Relaxed surfaces of ZnIn2S4 (Fd-3m)

Miller indices refer to the conventional cell with roughly a = 10.6 Å. A slab's termination, or an adsorbate's site, needn't be the most stable one. Unless it was free, the lattice is the bulk crystal's, which may come from another functional.

A (100) slab (16 In, 32 S and 8 Zn atoms), relaxed in r2SCAN+rVV10 with the first 26 atoms held:
56
Lattice="7.4951 0 0 0 14.9901 0 0 0 24.9396" pbc="T T F"
In 0 0 11.145
S 1.816 1.874 11.104
S 5.679 1.874 11.104
In 0 3.748 11.145
In 0 7.495 11.145
S 1.816 9.369 11.104
S 5.679 9.369 11.104
In 0 11.243 11.145
S 1.816 5.621 11.186
S 5.679 5.621 11.186
S 1.816 13.116 11.186
S 5.679 13.116 11.186
Zn 3.748 1.874 12.47
Zn 3.748 9.369 12.47
S 0 3.805 13.754
S 3.748 3.805 13.835
In 1.874 5.621 13.795
In 5.621 5.621 13.795
S 0 7.438 13.754
S 3.748 7.438 13.835
S 0 11.3 13.754
S 3.748 11.3 13.835
In 1.874 13.116 13.795
In 5.621 13.116 13.795
S 0 14.933 13.754
S 3.748 14.933 13.835
S 3.748 0.13 8.234
S 3.748 3.799 8.169
S 3.748 7.444 8.169
S 3.748 11.112 8.234
Zn 0 13.116 8.216
S 0 0.227 8.412
S 0 11.016 8.412
S 0 3.535 8.485
S 0 7.707 8.485
In 2.038 2.02 8.616
In 5.457 2.02 8.616
In 2.038 9.222 8.616
In 5.457 9.222 8.616
Zn 3.748 13.116 9.613
Zn 3.748 5.621 9.714
Zn 0 2.001 15.309
Zn 0 9.241 15.309
In 3.748 0.393 16.273
In 3.748 10.849 16.273
In 3.748 3.819 16.359
S 1.954 5.621 16.436
S 5.541 5.621 16.436
In 3.748 7.424 16.359
S 2.148 13.116 16.516
S 5.347 13.116 16.516
Zn 0 13.116 16.649
S 1.905 1.949 16.762
S 5.59 1.949 16.762
S 1.905 9.294 16.762
S 5.59 9.294 16.762
